Relaxed surfaces of Cu2ZnGeS4 (Pmn21)

Miller indices refer to the conventional cell with roughly a = 7.5 Å, b = 6.5 Å, c = 6.2 Å. A slab's termination, or an adsorbate's site, needn't be the most stable one. Unless it was free, the lattice is the bulk crystal's, which may come from another functional.

A (010) slab with O added as an adsorbate (Cu8Ge4OS16Zn4), relaxed in RPBE with the first 16 atoms held:
33
Lattice="6.2995 0 0 0 7.5994 0 0 0 25.2489" pbc="T T F"
S 0.791 1.845 5.758
S 0.791 5.754 5.758
Cu 2.93 1.901 6.384
Cu 2.93 5.698 6.384
S 4.063 0 6.83
Ge 0.091 0 6.903
Zn 0.139 3.8 6.979
S 3.991 3.8 7.037
S 0.793 0 9.097
Zn 3.191 0 9.068
S 0.901 3.8 9.244
Ge 3.198 3.8 9.201
Cu 0.01 1.892 10.229
Cu 0.01 5.708 10.229
S 3.981 1.941 10.303
S 3.981 5.659 10.303
S 0.827 1.898 12.43
S 0.851 5.767 12.425
Cu 3.153 1.885 12.511
Cu 3.186 5.642 12.539
Ge 0.089 0.031 13.538
S 4.089 7.578 13.486
Zn 0.004 3.847 13.634
S 3.91 3.743 13.752
S 0.965 0.088 15.672
Zn 3.428 7.519 15.761
S 0.783 3.995 15.862
Ge 3.08 3.983 15.906
Cu 6.243 2.002 16.399
Cu 6.025 5.938 16.387
S 3.933 5.67 17.099
O 3.107 2.64 17.155
S 4.316 1.462 17.265

A (010) slab with O added as an adsorbate (Cu8Ge4OS16Zn4), relaxed in RPBE with the first 16 atoms held:
33
Lattice="6.2995 0 0 0 7.5994 0 0 0 25.2489" pbc="T T F"
S 0.791 1.845 5.758
S 0.791 5.754 5.758
Cu 2.93 1.901 6.384
Cu 2.93 5.698 6.384
S 4.063 0 6.83
Ge 0.091 0 6.903
Zn 0.139 3.8 6.979
S 3.991 3.8 7.037
S 0.793 0 9.097
Zn 3.191 0 9.068
S 0.901 3.8 9.244
Ge 3.198 3.8 9.201
Cu 0.01 1.892 10.229
Cu 0.01 5.708 10.229
S 3.981 1.941 10.303
S 3.981 5.659 10.303
S 0.832 1.82 12.451
Cu 3.174 1.917 12.504
Cu 3.174 5.674 12.504
S 0.832 5.772 12.452
S 3.956 7.596 13.52
Zn 0.152 3.796 13.605
S 4.067 3.796 13.636
Ge 6.246 7.596 13.572
O 1.485 3.797 15.283
Ge 3.288 3.796 15.784
S 0.554 7.595 15.763
Zn 3.038 7.596 15.763
Cu 5.746 1.839 16.545
Cu 5.745 5.751 16.545
S 0.447 3.795 16.72
S 3.557 1.926 17.047
S 3.557 5.665 17.047

A (010) slab with OH added as an adsorbate (Cu8Ge4HOS16Zn4), relaxed in RPBE with the first 16 atoms held:
34
Lattice="6.2995 0 0 0 7.5994 0 0 0 25.2489" pbc="T T F"
S 0.791 1.845 5.758
S 0.791 5.754 5.758
Cu 2.93 1.901 6.384
Cu 2.93 5.698 6.384
S 4.063 0 6.83
Ge 0.091 0 6.903
Zn 0.139 3.8 6.979
S 3.991 3.8 7.037
S 0.793 0 9.097
Zn 3.191 0 9.068
S 0.901 3.8 9.244
Ge 3.198 3.8 9.201
Cu 0.01 1.892 10.229
Cu 0.01 5.708 10.229
S 3.981 1.941 10.303
S 3.981 5.659 10.303
S 0.842 1.813 12.441
S 0.842 5.784 12.441
Cu 3.224 1.98 12.614
Cu 3.224 5.618 12.614
Zn 6.204 3.798 13.461
S 3.962 0 13.588
Ge 6.281 -0.001 13.564
S 3.946 3.799 13.741
S 0.623 0 15.779
S 0.748 3.797 15.836
Zn 3.053 0.003 15.927
Cu 5.861 1.977 16.409
Cu 5.866 5.62 16.408
Ge 2.636 3.802 17.146
S 3.818 1.832 17.264
S 3.822 5.768 17.259
O 1.729 3.809 18.727
H 2.355 3.867 19.469

A (010) slab with OH added as an adsorbate (Cu8Ge4HOS16Zn4, net moment 0.9 μB), relaxed in RPBE with the first 16 atoms held:
34
Lattice="6.2995 0 0 0 7.5994 0 0 0 25.2489" pbc="T T F"
S 0.791 1.845 5.758
S 0.791 5.754 5.758
Cu 2.93 1.901 6.384
Cu 2.93 5.698 6.384
S 4.063 0 6.83
Ge 0.091 0 6.903
Zn 0.139 3.8 6.979
S 3.991 3.8 7.037
S 0.793 0 9.097
Zn 3.191 0 9.068
S 0.901 3.8 9.244
Ge 3.198 3.8 9.201
Cu 0.01 1.892 10.229
Cu 0.01 5.708 10.229
S 3.981 1.941 10.303
S 3.981 5.659 10.303
S 0.829 1.908 12.437
S 0.829 5.69 12.437
Cu 3.173 1.911 12.539
Cu 3.174 5.687 12.54
S 4.101 -0.001 13.495
Ge 0.098 7.599 13.465
S 3.894 3.799 13.714
Zn 6.296 3.799 13.808
S 0.979 -0.001 15.528
Zn 3.388 7.598 15.783
Ge 3.143 3.798 15.917
S 0.773 3.799 16.087
Cu 6.188 1.623 16.877
Cu 6.186 5.976 16.874
S 3.898 1.974 17.036
S 3.898 5.623 17.036
O 6.278 0 18.136
H 5.622 0.001 18.853

A (010) slab with OH added as an adsorbate (Cu8Ge4HOS16Zn4, net moment 0.9 μB), relaxed in RPBE with the first 16 atoms held:
34
Lattice="6.2995 0 0 0 7.5994 0 0 0 25.2489" pbc="T T F"
S 0.791 1.845 5.758
S 0.791 5.754 5.758
Cu 2.93 1.901 6.384
Cu 2.93 5.698 6.384
S 4.063 0 6.83
Ge 0.091 0 6.903
Zn 0.139 3.8 6.979
S 3.991 3.8 7.037
S 0.793 0 9.097
Zn 3.191 0 9.068
S 0.901 3.8 9.244
Ge 3.198 3.8 9.201
Cu 0.01 1.892 10.229
Cu 0.01 5.708 10.229
S 3.981 1.941 10.303
S 3.981 5.659 10.303
S 0.831 1.859 12.44
S 0.829 5.737 12.446
Cu 3.166 1.905 12.528
Cu 3.165 5.705 12.528
S 4.067 0.006 13.511
Ge 0.066 0.004 13.559
S 3.924 3.802 13.65
Zn 0.02 3.788 13.675
S 0.856 0.002 15.691
Zn 3.299 0.009 15.79
S 0.872 3.739 15.911
Ge 3.232 3.793 15.856
Cu 6.112 5.693 16.364
S 3.955 1.985 16.984
S 3.947 5.639 16.977
Cu 0.04 1.924 17.072
O 0.203 0.891 18.61
H 5.894 1.176 19.313

A (010) slab with OH added as an adsorbate (Cu8Ge4HOS16Zn4, net moment 0.1 μB), relaxed in RPBE with the first 16 atoms held:
34
Lattice="6.2995 0 0 0 7.5994 0 0 0 25.2489" pbc="T T F"
S 0.791 1.845 5.758
S 0.791 5.754 5.758
Cu 2.93 1.901 6.384
Cu 2.93 5.698 6.384
S 4.063 0 6.83
Ge 0.091 0 6.903
Zn 0.139 3.8 6.979
S 3.991 3.8 7.037
S 0.793 0 9.097
Zn 3.191 0 9.068
S 0.901 3.8 9.244
Ge 3.198 3.8 9.201
Cu 0.01 1.892 10.229
Cu 0.01 5.708 10.229
S 3.981 1.941 10.303
S 3.981 5.659 10.303
S 0.838 1.878 12.436
S 0.836 5.706 12.422
Cu 3.194 1.921 12.59
Cu 3.187 5.709 12.574
Ge 6.271 7.59 13.439
S 4.039 0.01 13.501
Zn 0.028 3.785 13.703
S 3.921 3.824 13.749
S 0.675 7.546 15.59
S 0.848 3.746 15.97
Ge 3.189 3.862 15.998
Cu 5.975 5.675 16.354
Cu 6.264 1.771 16.884
Zn 2.679 0.164 17.037
S 4.046 2.126 17.195
S 3.886 5.674 17.192
O 1.213 0.751 18.254
H 1.574 1.339 18.937
